Relaxed crystal structures

Pa2PtAl3 (P63/mmc), relaxed in r2SCAN:
{"group": "P6_3/mmc", "cell": {"a": 5.601, "c": 8.344}, "sites": [["Pa", "4f", "1/3", "2/3", 0.0872], ["Pt", "2a", 0, 0, 0], ["Al", "6h", 0.8324, 0.6648, 0.25]]}

Ca2OsAl3 (P63/mmc), relaxed in r2SCAN:
{"group": "P6_3/mmc", "cell": {"a": 5.617, "c": 8.672}, "sites": [["Ca", "4f", "1/3", "2/3", 0.0509], ["Os", "2a", 0, 0, 0], ["Al", "6h", 0.8431, 0.6862, 0.25]]}

Zr2RuAl3 (P63/mmc), relaxed in r2SCAN:
{"group": "P6_3/mmc", "cell": {"a": 5.289, "c": 8.47}, "sites": [["Zr", "4f", "1/3", "2/3", 0.0565], ["Ru", "2a", 0, 0, 0], ["Al", "6h", 0.8341, 0.6682, 0.25]]}

Zr2RuAl3 (P63/mmc), no spin, relaxed in r2SCAN:
{"group": "P6_3/mmc", "cell": {"a": 5.288, "c": 8.473}, "sites": [["Zr", "4f", "1/3", "2/3", 0.0561], ["Ru", "2a", 0, 0, 0], ["Al", "6h", 0.834, 0.668, 0.25]]}

Th2RuAl3 (P63/mmc), relaxed in r2SCAN:
{"group": "P6_3/mmc", "cell": {"a": 5.574, "c": 9.039}, "sites": [["Th", "4f", "1/3", "2/3", 0.0525], ["Ru", "2a", 0, 0, 0], ["Al", "6h", 0.8379, 0.6758, 0.25]]}
